Relaxed structures: Fm-3m K2S(110) on Immm Rb2PtS2(001)

2 cells of K2S(110) on 3 of Rb2PtS2(001), with [001] along [010]; the film is strained by +4.9% and −1.4% in the plane and −1.5% along its normal. The learned potential PET-MAD placed the film on the substrate, for up to three pairs of terminations. DFT then relaxed up to 6 Å on each side of the interface, with the rest of the substrate held and the rest of the film rigid, and the same atoms of each slab alone.

The interface (28 K, 15 Pt, 30 Rb and 44 S atoms), relaxed in r2SCAN+rVV10:
117
Lattice="0 7.2623 0 -10.9245 0 0 0 0 53.76" pbc="T T F"
Rb -9.104 3.635 6.609
Rb -5.463 3.635 6.609
Rb -1.821 3.635 6.609
Pt -9.11 0.001 8.272
Pt -5.469 0.001 8.272
Pt -1.827 0.001 8.272
S -7.288 1.522 8.27
S -3.646 1.522 8.27
S -0.005 1.522 8.27
S -7.291 5.741 8.27
S -3.649 5.741 8.27
S -0.008 5.741 8.27
Rb -9.111 3.631 10.227
Rb -5.469 3.631 10.227
Rb -1.827 3.631 10.227
Rb -10.923 7.261 11.306
Rb -7.282 7.261 11.306
Rb -3.64 7.261 11.306
S -9.104 2.104 13.205
S -5.462 2.104 13.205
S -1.821 2.104 13.205
Pt -7.283 3.631 13.205
Pt -3.642 3.631 13.205
Pt 0 3.631 13.205
S -9.104 5.158 13.205
S -5.462 5.158 13.205
S -1.821 5.158 13.205
Rb -7.283 0 15.083
Rb -3.642 0 15.083
Rb 0 0 15.083
Rb -9.104 3.631 16.224
Rb -5.462 3.631 16.224
Rb -1.821 3.631 16.224
Pt -9.104 0 18.101
Pt -5.462 0 18.101
Pt -1.821 0 18.101
S -7.283 1.527 18.101
S -3.642 1.527 18.101
S 0 1.527 18.101
S -7.283 5.736 18.101
S -3.642 5.736 18.101
S 0 5.736 18.101
Rb -9.104 3.631 19.979
Rb -5.462 3.631 19.979
Rb -1.821 3.631 19.979
Rb -7.283 0 21.119
Rb -3.642 0 21.119
Rb 0 0 21.119
S -9.104 2.104 22.997
S -5.462 2.104 22.997
S -1.821 2.104 22.997
Pt -7.283 3.631 22.997
Pt -3.642 3.631 22.997
Pt 0 3.631 22.997
S -9.104 5.158 22.997
S -5.462 5.158 22.997
S -1.821 5.158 22.997
Rb -7.282 7.246 24.825
Rb -10.92 7.26 24.902
Rb -3.644 7.259 24.903
Rb -9.11 3.656 25.991
Rb -5.444 3.655 25.991
Rb -1.816 3.66 25.992
S -7.278 1.514 27.707
S -10.914 1.517 27.887
S -3.64 1.517 27.889
S -7.277 5.741 27.87
Pt -9.086 7.26 27.868
Pt -5.468 7.261 27.87
S -10.905 5.743 28.035
S -3.65 5.743 28.037
Pt -1.815 7.257 27.98
Rb -1.813 3.589 29.529
Rb -9.001 3.548 29.653
Rb -5.558 3.536 29.652
K -10.522 0.102 30.849
K -4.015 0.091 30.851
S -1.818 2.106 32.244
S -7.288 2.429 32.157
K -10.004 2.734 33.426
K -4.561 2.777 33.393
K -7.271 0.347 34.291
K -1.812 4.34 34.391
S -4.522 5.941 34.441
S -10.034 5.951 34.445
K -7.284 4.423 34.457
K -1.822 0.299 34.597
K -10.007 0.591 37
K -4.544 0.591 37
S -7.275 2.376 37
S -1.813 2.376 37
K -10.007 4.159 37
K -4.545 4.159 37
K -7.276 0.528 39.566
K -1.813 0.528 39.566
K -7.276 4.222 39.566
K -1.813 4.222 39.566
S -10.006 6.007 39.566
S -4.544 6.007 39.566
K -10.007 0.591 42.132
K -4.544 0.591 42.132
S -7.275 2.376 42.132
S -1.813 2.376 42.132
K -10.007 4.159 42.132
K -4.545 4.159 42.132
K -7.278 0.503 44.64
K -1.816 0.503 44.64
K -7.277 4.248 44.643
K -1.815 4.248 44.643
S -10.013 6.008 44.748
S -4.551 6.008 44.748
S -7.283 2.375 47.071
S -1.821 2.375 47.071
K -10.011 0.721 47.203
K -4.549 0.721 47.203
K -10.01 4.035 47.204
K -4.548 4.035 47.204

The strained slab of Fm-3m K2S(110) alone (28 K and 14 S atoms), relaxed in r2SCAN+rVV10:
42
Lattice="0 7.2623 0 -10.9245 0 0 0 0 28.8" pbc="T T F"
K -10.007 0.728 6.765
K -4.545 0.728 6.765
K -10.007 4.041 6.761
K -4.545 4.041 6.761
S -7.278 2.38 6.896
S -1.816 2.38 6.896
S -10.01 6.013 9.219
S -4.547 6.013 9.219
K -7.275 0.508 9.325
K -1.813 0.508 9.325
K -7.274 4.254 9.322
K -1.812 4.254 9.322
K -10.004 0.596 11.834
K -4.541 0.596 11.834
S -7.272 2.38 11.835
S -1.81 2.38 11.835
K -10.004 4.163 11.834
K -4.541 4.163 11.834
K -7.272 0.532 14.4
K -1.81 0.532 14.4
K -7.272 4.227 14.4
K -1.81 4.227 14.4
S -10.003 6.011 14.401
S -4.541 6.011 14.401
K -10.004 0.596 16.966
K -4.541 0.596 16.966
S -7.272 2.38 16.966
S -1.81 2.38 16.966
K -10.004 4.163 16.966
K -4.541 4.163 16.966
K -7.275 0.507 19.474
K -1.812 0.507 19.474
K -7.274 4.253 19.478
K -1.812 4.253 19.478
S -10.01 6.012 19.582
S -4.548 6.012 19.582
S -7.28 2.38 21.906
S -1.818 2.38 21.906
K -10.008 0.726 22.038
K -4.546 0.726 22.038
K -10.007 4.04 22.039
K -4.545 4.04 22.039
